Relaxed crystal structures

NiAu6 (R-3m), relaxed in r2SCAN:
{"group": "R-3m", "cell": {"a": 4.547, "c": 19.595}, "sites": [["Ni", "3a", 0, 0, 0], ["Au", "6c", 0, 0, 0.1383], ["Au", "6c", 0, 0, 0.2881], ["Au", "6c", 0, 0, 0.4274]]}

TaAu (P4/nmm), relaxed in r2SCAN:
{"group": "P4/nmm", "origin": 2, "cell": {"a": 3.414, "c": 6.02}, "sites": [["Au", "2c", 0.25, 0.25, 0.1254], ["Ta", "2c", 0.25, 0.25, 0.6312]]}

Ta2WAu3 (P4/mmm), relaxed in r2SCAN:
{"group": "P4/mmm", "cell": {"a": 3.323, "c": 9.352}, "sites": [["W", "1a", 0, 0, 0], ["Ta", "2h", 0.5, 0.5, 0.1603], ["Au", "2g", 0, 0, 0.3277], ["Au", "1d", 0.5, 0.5, 0.5]]}

AuSi (Pmma), relaxed in r2SCAN:
{"group": "Pmma", "cell": {"a": 3.935, "b": 3.927, "c": 39.542}, "sites": [["Si", "2e", 0.25, 0, 0.0169], ["Si", "2f", 0.25, 0.5, 0.0508], ["Si", "2f", 0.25, 0.5, 0.9153], ["Si", "2e", 0.25, 0, 0.8814], ["Si", "2e", 0.25, 0, 0.1524], ["Si", "2f", 0.25, 0.5, 0.1863], ["Si", "2f", 0.25, 0.5, 0.7798], ["Si", "2e", 0.25, 0, 0.7457], ["Au", "2e", 0.25, 0, 0.2899], ["Au", "2f", 0.25, 0.5, 0.6934], ["Au", "2e", 0.25, 0, 0.6416], ["Au", "2f", 0.25, 0.5, 0.36], ["Au", "2e", 0.25, 0, 0.4158], ["Au", "2f", 0.25, 0.5, 0.5845], ["Au", "2e", 0.25, 0, 0.5279], ["Au", "2f", 0.25, 0.5, 0.4716]]}

Ta2ReAu3 (P4/mmm), relaxed in r2SCAN:
{"group": "P4/mmm", "cell": {"a": 3.235, "c": 9.769}, "sites": [["Re", "1a", 0, 0, 0], ["Ta", "2h", 0.5, 0.5, 0.1576], ["Au", "2g", 0, 0, 0.3254], ["Au", "1d", 0.5, 0.5, 0.5]]}

Ta3Re2Au5 (P4/mmm), relaxed in r2SCAN:
{"group": "P4/mmm", "cell": {"a": 3.172, "c": 16.967}, "sites": [["Ta", "1a", 0, 0, 0], ["Re", "2h", 0.5, 0.5, 0.0942], ["Ta", "2g", 0, 0, 0.1865], ["Au", "2h", 0.5, 0.5, 0.291], ["Au", "2g", 0, 0, 0.3953], ["Au", "1d", 0.5, 0.5, 0.5]]}

Ta2ReAu3 (P4/nmm), relaxed in r2SCAN:
{"group": "P4/nmm", "origin": 2, "cell": {"a": 3.32, "c": 18.391}, "sites": [["Au", "2c", 0.25, 0.25, 0.0421], ["Ta", "2c", 0.25, 0.25, 0.8738], ["Re", "2c", 0.25, 0.25, 0.2071], ["Ta", "2c", 0.25, 0.25, 0.7115], ["Au", "2c", 0.25, 0.25, 0.3717], ["Au", "2c", 0.25, 0.25, 0.5439]]}

Ta8WRe3Au12 (P4/mmm), relaxed in r2SCAN:
{"group": "P4/mmm", "cell": {"a": 6.554, "c": 9.53}, "sites": [["W", "1a", 0, 0, 0], ["Re", "1c", 0.5, 0.5, 0], ["Re", "2f", 0, 0.5, 0], ["Ta", "8r", 0.2502, 0.2502, 0.1594], ["Au", "2g", 0, 0, 0.3249], ["Au", "2h", 0.5, 0.5, 0.3263], ["Au", "4i", 0, 0.5, 0.3256], ["Au", "4k", 0.2495, 0.2495, 0.5]]}

Ta8WRe3Au12 (P4mm), relaxed in r2SCAN:
{"group": "P4mm", "cell": {"a": 3.219, "c": 39.939}, "sites": [["Ta", "1a", 0, 0, 0], ["Ta", "1b", 0.5, 0.5, 0.0445], ["Re", "1a", 0, 0, 0.0833], ["Ta", "1b", 0.5, 0.5, 0.1236], ["Re", "1a", 0, 0, 0.163], ["Ta", "1b", 0.5, 0.5, 0.2022], ["Ta", "1a", 0, 0, 0.246], ["Re", "1b", 0.5, 0.5, 0.285], ["Ta", "1a", 0, 0, 0.3244], ["Ta", "1b", 0.5, 0.5, 0.3683], ["W", "1a", 0, 0, 0.4083], ["Ta", "1b", 0.5, 0.5, 0.4469], ["Au", "1a", 0, 0, 0.4878], ["Au", "1b", 0.5, 0.5, 0.5311], ["Au", "1a", 0, 0, 0.5746], ["Au", "1b", 0.5, 0.5, 0.6169], ["Au", "1a", 0, 0, 0.6598], ["Au", "1b", 0.5, 0.5, 0.7025], ["Au", "1a", 0, 0, 0.7451], ["Au", "1b", 0.5, 0.5, 0.7878], ["Au", "1a", 0, 0, 0.8306], ["Au", "1b", 0.5, 0.5, 0.873], ["Au", "1a", 0, 0, 0.9165], ["Au", "1b", 0.5, 0.5, 0.9597]]}

Ta8WRe3Au12 (P4mm), relaxed in r2SCAN:
{"group": "P4mm", "cell": {"a": 4.702, "c": 18.402}, "sites": [["Au", "1a", 0, 0, 0.0418], ["Au", "1b", 0.5, 0.5, 0.0421], ["Ta", "2c", 0.5, 0, 0.1259], ["W", "1a", 0, 0, 0.2075], ["Re", "1b", 0.5, 0.5, 0.2075], ["Ta", "2c", 0.5, 0, 0.2893], ["Au", "1a", 0, 0, 0.3725], ["Au", "1b", 0.5, 0.5, 0.3724], ["Au", "2c", 0.5, 0, 0.4571], ["Au", "1a", 0, 0, 0.5446], ["Au", "1b", 0.5, 0.5, 0.5446], ["Au", "2c", 0.5, 0, 0.6288], ["Ta", "1a", 0, 0, 0.7117], ["Ta", "1b", 0.5, 0.5, 0.7117], ["Re", "2c", 0.5, 0, 0.7929], ["Ta", "1a", 0, 0, 0.874], ["Ta", "1b", 0.5, 0.5, 0.8741], ["Au", "2c", 0.5, 0, 0.9576]]}

Ta8WRe3Au12 (Pm), relaxed in r2SCAN:
{"group": "Pm", "cell": {"a": 4.58, "b": 3.256, "c": 27.686, "beta": 87.79}, "sites": [["Ta", "1a", 0, 0, 0], ["Ta", "1b", 0.5039, 0.5, -0.0035], ["Ta", "1a", 0.4828, 0, 0.0815], ["Re", "1b", -0.0165, 0.5, 0.08], ["Ta", "1a", -0.0355, 0, 0.1613], ["Re", "1b", 0.4648, 0.5, 0.1608], ["Ta", "1a", 0.4458, 0, 0.2411], ["Re", "1b", -0.0544, 0.5, 0.241], ["Ta", "1a", -0.0729, 0, 0.3212], ["W", "1b", 0.4264, 0.5, 0.3234], ["Ta", "1a", 0.4091, 0, 0.404], ["Ta", "1b", -0.0936, 0.5, 0.4066], ["Au", "1a", 0.8168, 0, 0.4884], ["Au", "1b", 0.3177, 0.5, 0.4871], ["Au", "1a", 0.167, 0, 0.5741], ["Au", "1b", 0.6663, 0.5, 0.5745], ["Au", "1a", 0.5266, 0, 0.6597], ["Au", "1b", 0.0269, 0.5, 0.6595], ["Au", "1a", 0.8881, 0, 0.7441], ["Au", "1b", 0.3877, 0.5, 0.7442], ["Au", "1a", 0.2472, 0, 0.8296], ["Au", "1b", 0.7478, 0.5, 0.8293], ["Au", "1a", 0.5974, 0, 0.9152], ["Au", "1b", 0.0961, 0.5, 0.9166]]}
